Relaxed structures from a DFT study of the aqueous cleavage of the Ge-H bond of GeH(GeH3)2-H (a cluster model of germanium) by F⁻; 2 further explicit waters

They can include metastable forms and fragments. Learned potentials proposed many of the starting structures.

The reactants' complex (1 F, 3 Ge, 12 H and 2 O atoms, charge -1, singlet), relaxed in B3LYP-D4 in a continuum of water:
18
pbc="F F F"
Ge 1.785 -2.33 -0.085
Ge 0.875 -0.388 1.072
Ge 1.039 1.583 -0.348
H -0.592 -0.652 1.468
F -2.87 0.791 -0.575
O -1.767 -1.195 -1.729
O -2.383 2.09 1.561
H 1.102 -2.506 -1.458
H 3.298 -2.149 -0.327
H 1.579 -3.629 0.724
H 1.671 -0.148 2.375
H 0.44 2.833 0.333
H 0.303 1.361 -1.684
H 2.521 1.88 -0.661
H -2.17 -0.4 -1.26
H -0.811 -1.108 -1.602
H -1.466 2.392 1.484
H -2.553 1.574 0.711

The products' complex (1 F, 3 Ge, 12 H and 2 O atoms, charge -1, singlet), relaxed in B3LYP-D4 in a continuum of water:
18
pbc="F F F"
Ge 0.321 0.039 -2.123
Ge -0.8 1.077 -0.232
Ge -0.328 0.168 1.977
H 2.645 0.844 0.665
F -1.97 -0.993 -0.396
O -0.893 -3.226 0.197
O -0.001 2.803 -0.149
H 0.998 -1.281 -1.698
H 1.422 0.956 -2.712
H -0.67 -0.285 -3.263
H -2.225 1.605 -0.471
H 0.552 -1.097 1.872
H 0.437 1.188 2.857
H -1.62 -0.221 2.728
H -1.31 -2.338 -0.035
H -0.201 -3.002 0.836
H 0.951 2.724 0.017
H 2.692 1.037 -0.07

A reactant or product on its own (1 F, 4 H and 2 O atoms, charge -1, singlet), relaxed in B3LYP-D4 in a continuum of water:
7
pbc="F F F"
O 1.289 1.557 1.036
O -1.192 -1.449 -1.382
F -0.427 -0.306 0.767
H 0.628 0.802 0.93
H 2.149 1.124 1.138
H -0.895 -0.977 -0.542
H -1.553 -0.751 -1.947
